Relaxed structures: F-43m CdSe(110) on Ia-3d Gd3Ga5O12(110)

4 cells of CdSe(110) on 1 of Gd3Ga5O12(110), with [1-1-1] along [1-1-1]; the film is strained by +0.8% and +0.8% in the plane and −0.7% along its normal. The learned potential PET-MAD placed the film on the substrate, for up to three pairs of terminations. DFT then relaxed up to 6 Å on each side of the interface, with the rest of the substrate held and the rest of the film rigid, and the same atoms of each slab alone.

The strained slab of F-43m CdSe(110) alone (44 Cd and 44 Se atoms), relaxed in r2SCAN+rVV10:
88
Lattice="10.6699 0 0 -3.5566 10.0597 0 0 0 35.84" pbc="T T F"
Se 2.12 1.563 7.037
Se -1.436 4.078 7.035
Se 5.676 6.592 7.036
Se 2.121 9.109 7.037
Cd 4.593 1.288 7.752
Cd 1.036 3.801 7.752
Cd 8.147 6.313 7.752
Cd 4.592 8.831 7.752
Cd 1.301 0.405 9.24
Cd 8.415 2.922 9.241
Cd 4.858 5.436 9.241
Cd 1.299 7.952 9.24
Se 9.312 0.421 9.392
Se 5.756 2.936 9.392
Se 2.2 5.452 9.39
Se -1.359 7.964 9.391
Cd 4.851 1.647 11.537
Se 2.191 1.66 11.453
Se -1.365 4.174 11.455
Cd 1.299 4.162 11.535
Cd -2.262 6.676 11.537
Se 5.748 6.69 11.454
Se 2.19 9.205 11.453
Cd 4.851 9.192 11.537
Cd 1.317 0.422 13.629
Se 9.33 0.439 13.628
Cd 8.43 2.937 13.629
Se 5.774 2.954 13.628
Se 2.217 5.469 13.628
Cd 4.873 5.452 13.629
Se -1.34 7.984 13.628
Cd 1.317 7.967 13.629
Se 2.217 1.696 15.774
Cd 4.873 1.68 15.774
Se -1.34 4.211 15.774
Cd 1.317 4.195 15.774
Cd -2.24 6.709 15.774
Se 5.774 6.726 15.774
Se 2.217 9.241 15.774
Cd 4.873 9.224 15.774
Cd 1.317 0.422 17.92
Se 9.33 0.439 17.919
Cd 8.43 2.937 17.92
Se 5.774 2.954 17.919
Se 2.217 5.469 17.919
Cd 4.873 5.452 17.92
Se -1.34 7.984 17.919
Cd 1.317 7.967 17.92
Se 2.217 1.696 20.065
Cd 4.873 1.68 20.065
Se -1.34 4.211 20.065
Cd 1.317 4.195 20.065
Cd -2.24 6.709 20.065
Se 5.774 6.726 20.065
Se 2.217 9.241 20.065
Cd 4.873 9.224 20.065
Cd 1.317 0.422 22.21
Se 9.33 0.439 22.21
Cd 8.43 2.937 22.21
Se 5.774 2.954 22.21
Se 2.217 5.469 22.21
Cd 4.873 5.452 22.21
Se -1.34 7.984 22.21
Cd 1.317 7.967 22.21
Cd 4.859 1.643 24.301
Cd 1.302 4.158 24.301
Cd -2.255 6.673 24.301
Cd 4.859 9.188 24.301
Se 2.198 1.656 24.385
Se -1.359 4.171 24.385
Se 5.755 6.685 24.385
Se 2.198 9.2 24.385
Se 9.325 0.416 26.449
Se 5.768 2.931 26.449
Se 2.212 5.446 26.449
Se -1.345 7.961 26.449
Cd 1.311 0.399 26.602
Cd 8.425 2.914 26.602
Cd 4.868 5.429 26.602
Cd 1.311 7.944 26.602
Cd 4.607 1.278 28.087
Cd 1.05 3.793 28.087
Cd 8.164 6.308 28.087
Cd 4.607 8.823 28.087
Se 2.133 1.553 28.805
Se -1.424 4.067 28.805
Se 5.69 6.582 28.805
Se 2.133 9.097 28.805
